Relaxed structures from a DFT study of CH3C(CH)OH adsorbed on Al/Rh-terminated RhAl(110)

They can include metastable forms and reference structures, such as a clean host or a free molecule. Learned potentials proposed many of the starting structures, and made any amorphous part.

A slab (Al32C3H5ORh32), relaxed in rev-vdW-DF2 with the first 32 atoms held:
73
Lattice="10.3569 0 0 -3.4523 9.7646 0 0 0 25" pbc="T T F"
Rh 0.863 1.221 6
Al 3.452 1.221 6
Rh 6.042 1.221 6
Al 8.631 1.221 6
Al 0 3.662 6
Rh 2.589 3.662 6
Al 5.178 3.662 6
Rh 7.768 3.662 6
Rh -0.863 6.103 6
Al 1.726 6.103 6
Rh 4.315 6.103 6
Al 6.905 6.103 6
Al -1.726 8.544 6
Rh 0.863 8.544 6
Al 3.452 8.544 6
Rh 6.042 8.544 6
Al 0 0 8.114
Rh 2.589 0 8.114
Al 5.178 0 8.114
Rh 7.768 0 8.114
Rh -0.863 2.441 8.114
Al 1.726 2.441 8.114
Rh 4.315 2.441 8.114
Al 6.905 2.441 8.114
Al -1.726 4.882 8.114
Rh 0.863 4.882 8.114
Al 3.452 4.882 8.114
Rh 6.042 4.882 8.114
Rh -2.589 7.324 8.114
Al 0 7.324 8.114
Rh 2.589 7.324 8.114
Al 5.179 7.324 8.114
Rh 0.87 1.211 10.182
Rh 6.03 1.227 10.182
Al 8.627 1.217 10.234
Al 0.002 3.656 10.246
Rh 2.601 3.652 10.18
Rh 7.751 3.683 10.224
Rh -0.871 6.115 10.198
Al 1.728 6.105 10.229
Rh 4.335 6.089 10.194
Al -1.722 8.549 10.242
Rh 0.856 8.548 10.185
Al 3.443 8.55 10.241
Rh 6.052 8.54 10.187
Al 3.449 1.217 10.256
Al 5.174 3.662 10.266
Al 6.912 6.102 10.263
Rh 7.765 0.007 12.244
Rh 9.494 2.403 12.237
Rh 0.907 4.879 12.228
Rh 2.566 7.315 12.239
Rh 4.319 2.441 12.267
Rh 7.744 7.25 12.342
Rh -0.883 9.738 12.258
Al 1.714 2.429 12.415
Al 6.905 2.429 12.394
Al 3.462 4.89 12.433
Rh 6.041 4.944 12.402
Al 5.099 7.377 12.371
Al 1.725 9.748 12.422
Al -1.599 4.855 12.507
Al -0.019 7.302 12.458
Al 6.889 9.73 12.462
C 6.622 6.458 13.925
O 8.265 4.773 14.452
C 6.855 5.158 14.454
H 5.839 6.991 14.506
H 8.348 3.812 14.668
H 6.156 3.498 15.659
C 6.15 4.599 15.659
H 5.102 4.923 15.661
H 6.638 4.952 16.584

A slab (Al32C3H5ORh32), relaxed in rev-vdW-DF2 with the first 32 atoms held:
73
Lattice="10.3569 0 0 -3.4523 9.7646 0 0 0 25" pbc="T T F"
Rh 0.863 1.221 6
Al 3.452 1.221 6
Rh 6.042 1.221 6
Al 8.631 1.221 6
Al 0 3.662 6
Rh 2.589 3.662 6
Al 5.178 3.662 6
Rh 7.768 3.662 6
Rh -0.863 6.103 6
Al 1.726 6.103 6
Rh 4.315 6.103 6
Al 6.905 6.103 6
Al -1.726 8.544 6
Rh 0.863 8.544 6
Al 3.452 8.544 6
Rh 6.042 8.544 6
Al 0 0 8.114
Rh 2.589 0 8.114
Al 5.178 0 8.114
Rh 7.768 0 8.114
Rh -0.863 2.441 8.114
Al 1.726 2.441 8.114
Rh 4.315 2.441 8.114
Al 6.905 2.441 8.114
Al -1.726 4.882 8.114
Rh 0.863 4.882 8.114
Al 3.452 4.882 8.114
Rh 6.042 4.882 8.114
Rh -2.589 7.324 8.114
Al 0 7.324 8.114
Rh 2.589 7.324 8.114
Al 5.179 7.324 8.114
Rh 0.856 1.216 10.197
Al 3.451 1.222 10.247
Rh 6.057 1.203 10.194
Al 0.006 3.669 10.243
Rh 2.587 3.664 10.186
Al 5.173 3.658 10.238
Rh 7.765 3.663 10.179
Rh -0.851 6.096 10.174
Al 1.725 6.102 10.242
Rh 4.313 6.111 10.195
Al 6.905 6.106 10.233
Al -1.724 8.546 10.236
Rh 0.859 8.549 10.188
Rh 6.025 8.55 10.213
Al 8.634 1.226 10.252
Al 3.451 8.546 10.264
Rh 4.304 2.446 12.245
Rh -0.86 2.483 12.233
Rh 6.035 4.891 12.233
Rh -2.577 7.321 12.211
Rh 2.569 7.322 12.244
Rh 2.578 0.003 12.257
Rh 7.753 0.095 12.336
Rh 0.865 4.892 12.259
Al 5.171 0.012 12.445
Al 1.724 2.448 12.439
Al 6.871 2.483 12.408
Al -1.728 4.903 12.438
Al 3.452 4.88 12.434
Al -0.018 7.324 12.438
Al 5.153 7.335 12.491
Al 6.906 9.741 12.478
C 8.72 0.085 14.207
O 5.405 7.505 14.505
H 8.842 1.046 14.721
H 6.129 6.883 14.758
C 5.63 8.814 14.996
H 7.247 8.347 16.319
C 6.253 8.831 16.347
H 9.841 0.099 16.691
H 5.637 8.286 17.08

A slab (Al32C3H5ORh32), relaxed in rev-vdW-DF2 with the first 32 atoms held:
73
Lattice="10.3569 0 0 -3.4523 9.7646 0 0 0 25" pbc="T T F"
Rh 0.863 1.221 6
Al 3.452 1.221 6
Rh 6.042 1.221 6
Al 8.631 1.221 6
Al 0 3.662 6
Rh 2.589 3.662 6
Al 5.178 3.662 6
Rh 7.768 3.662 6
Rh -0.863 6.103 6
Al 1.726 6.103 6
Rh 4.315 6.103 6
Al 6.905 6.103 6
Al -1.726 8.544 6
Rh 0.863 8.544 6
Al 3.452 8.544 6
Rh 6.042 8.544 6
Al 0 0 8.114
Rh 2.589 0 8.114
Al 5.178 0 8.114
Rh 7.768 0 8.114
Rh -0.863 2.441 8.114
Al 1.726 2.441 8.114
Rh 4.315 2.441 8.114
Al 6.905 2.441 8.114
Al -1.726 4.882 8.114
Rh 0.863 4.882 8.114
Al 3.452 4.882 8.114
Rh 6.042 4.882 8.114
Rh -2.589 7.324 8.114
Al 0 7.324 8.114
Rh 2.589 7.324 8.114
Al 5.179 7.324 8.114
Rh 0.85 1.22 10.19
Al 3.445 1.231 10.234
Rh 6.056 1.214 10.189
Al 0.002 3.668 10.237
Rh 2.581 3.668 10.18
Al 5.173 3.662 10.228
Rh 7.769 3.661 10.172
Rh -0.85 6.096 10.171
Rh 4.315 6.121 10.22
Al 6.909 6.099 10.233
Al -1.735 8.542 10.23
Rh 0.858 8.549 10.18
Al 8.625 1.217 10.266
Al 1.727 6.11 10.257
Al 3.453 8.542 10.251
Rh 6.018 8.555 10.256
Rh 2.562 0.013 12.233
Rh -0.868 2.474 12.233
Rh 4.293 2.46 12.238
Rh 6.041 4.852 12.231
Rh -2.563 7.308 12.218
Rh 0.86 4.886 12.258
Rh 2.523 7.388 12.262
Al 5.087 0.057 12.401
Rh 7.621 0.091 12.377
Al 1.72 2.452 12.438
Al 6.876 2.481 12.431
Al 3.44 4.884 12.408
Al 8.624 4.895 12.43
Al -0.019 7.324 12.429
Al -0.001 0.016 12.481
Al 5.259 7.21 12.522
C 4.354 8.261 13.951
H 3.4 7.999 14.449
C 4.893 9.477 14.414
O 6.385 9.584 14.378
H 6.767 8.754 14.745
H 8.18 1.566 15.502
H 6.737 0.517 15.58
C 7.835 0.525 15.568
H 8.205 0.105 16.52

A slab (Al32C3H5ORh32), relaxed in rev-vdW-DF2 with the first 32 atoms held:
73
Lattice="10.3569 0 0 -3.4523 9.7646 0 0 0 25" pbc="T T F"
Rh 0.863 1.221 6
Al 3.452 1.221 6
Rh 6.042 1.221 6
Al 8.631 1.221 6
Al 0 3.662 6
Rh 2.589 3.662 6
Al 5.178 3.662 6
Rh 7.768 3.662 6
Rh -0.863 6.103 6
Al 1.726 6.103 6
Rh 4.315 6.103 6
Al 6.905 6.103 6
Al -1.726 8.544 6
Rh 0.863 8.544 6
Al 3.452 8.544 6
Rh 6.042 8.544 6
Al 0 0 8.114
Rh 2.589 0 8.114
Al 5.178 0 8.114
Rh 7.768 0 8.114
Rh -0.863 2.441 8.114
Al 1.726 2.441 8.114
Rh 4.315 2.441 8.114
Al 6.905 2.441 8.114
Al -1.726 4.882 8.114
Rh 0.863 4.882 8.114
Al 3.452 4.882 8.114
Rh 6.042 4.882 8.114
Rh -2.589 7.324 8.114
Al 0 7.324 8.114
Rh 2.589 7.324 8.114
Al 5.179 7.324 8.114
Rh 0.851 1.221 10.174
Al 3.456 1.222 10.231
Rh 6.052 1.218 10.178
Al 8.63 1.224 10.246
Rh 2.581 3.676 10.209
Al 5.177 3.663 10.248
Rh 7.769 3.664 10.191
Rh -0.848 6.088 10.201
Rh 4.305 6.096 10.202
Al 6.9 6.103 10.246
Al -1.732 8.541 10.243
Rh 6.039 8.545 10.186
Rh 0.854 8.55 10.179
Al 3.46 8.555 10.232
Al 0 3.675 10.27
Al 1.725 6.101 10.258
Rh 2.578 0.012 12.242
Rh 4.314 2.428 12.227
Rh 7.755 7.327 12.247
Rh 2.578 7.37 12.22
Rh 7.769 0.008 12.254
Al 1.714 2.426 12.33
Rh 9.493 2.439 12.257
Rh 6.03 4.886 12.256
Al 5.174 0.013 12.441
Al 6.894 2.441 12.43
Al -1.729 4.895 12.443
Rh 0.856 4.97 12.351
Al 5.166 7.324 12.438
Al -0.031 7.361 12.412
Al 6.897 9.755 12.442
Al 3.458 4.867 12.574
C 2.015 4.596 14.156
H 1.908 7.071 14.329
H 2.097 3.55 14.489
C 2.189 5.416 15.258
O 2.111 6.746 15.262
H 2.637 3.803 16.619
C 2.542 4.894 16.617
H 3.489 5.345 16.95
H 1.77 5.195 17.342

A slab (Al32C3H5ORh32), relaxed in rev-vdW-DF2 with the first 32 atoms held:
73
Lattice="10.3569 0 0 -3.4523 9.7646 0 0 0 25" pbc="T T F"
Rh 0.863 1.221 6
Al 3.452 1.221 6
Rh 6.042 1.221 6
Al 8.631 1.221 6
Al 0 3.662 6
Rh 2.589 3.662 6
Al 5.178 3.662 6
Rh 7.768 3.662 6
Rh -0.863 6.103 6
Al 1.726 6.103 6
Rh 4.315 6.103 6
Al 6.905 6.103 6
Al -1.726 8.544 6
Rh 0.863 8.544 6
Al 3.452 8.544 6
Rh 6.042 8.544 6
Al 0 0 8.114
Rh 2.589 0 8.114
Al 5.178 0 8.114
Rh 7.768 0 8.114
Rh -0.863 2.441 8.114
Al 1.726 2.441 8.114
Rh 4.315 2.441 8.114
Al 6.905 2.441 8.114
Al -1.726 4.882 8.114
Rh 0.863 4.882 8.114
Al 3.452 4.882 8.114
Rh 6.042 4.882 8.114
Rh -2.589 7.324 8.114
Al 0 7.324 8.114
Rh 2.589 7.324 8.114
Al 5.179 7.324 8.114
Rh 0.853 1.231 10.179
Al 3.457 1.225 10.229
Rh 6.054 1.212 10.182
Al -0.004 3.656 10.242
Rh 2.581 3.666 10.185
Al 5.191 3.656 10.239
Rh 7.776 3.657 10.185
Rh -0.852 6.091 10.202
Rh 4.292 6.12 10.199
Al 6.903 6.102 10.23
Al -1.73 8.548 10.242
Rh 0.88 8.525 10.227
Rh 6.029 8.552 10.181
Al 8.632 1.222 10.256
Al 1.715 6.101 10.262
Al 3.455 8.544 10.268
Rh 2.579 0.048 12.223
Rh 4.323 2.43 12.238
Rh 6.067 4.891 12.239
Rh 7.735 7.326 12.231
Rh -0.847 2.463 12.259
Rh 0.885 4.941 12.345
Rh 4.309 9.761 12.27
Al 0.005 0.009 12.411
Al 5.177 0.008 12.407
Al 6.905 2.455 12.427
Al 3.539 4.819 12.366
Al -1.707 4.906 12.449
Rh 2.578 7.254 12.406
Al 5.177 7.316 12.433
Al 1.741 2.482 12.452
Al -0.107 7.393 12.516
C 2.067 5.697 13.909
C 1.814 7.002 14.429
O 0.385 7.402 14.437
H 2.869 5.176 14.478
H -0.124 6.733 14.948
H 3.562 7.307 15.633
C 2.499 7.584 15.633
H 2.427 8.68 15.637
H 2.035 7.209 16.564
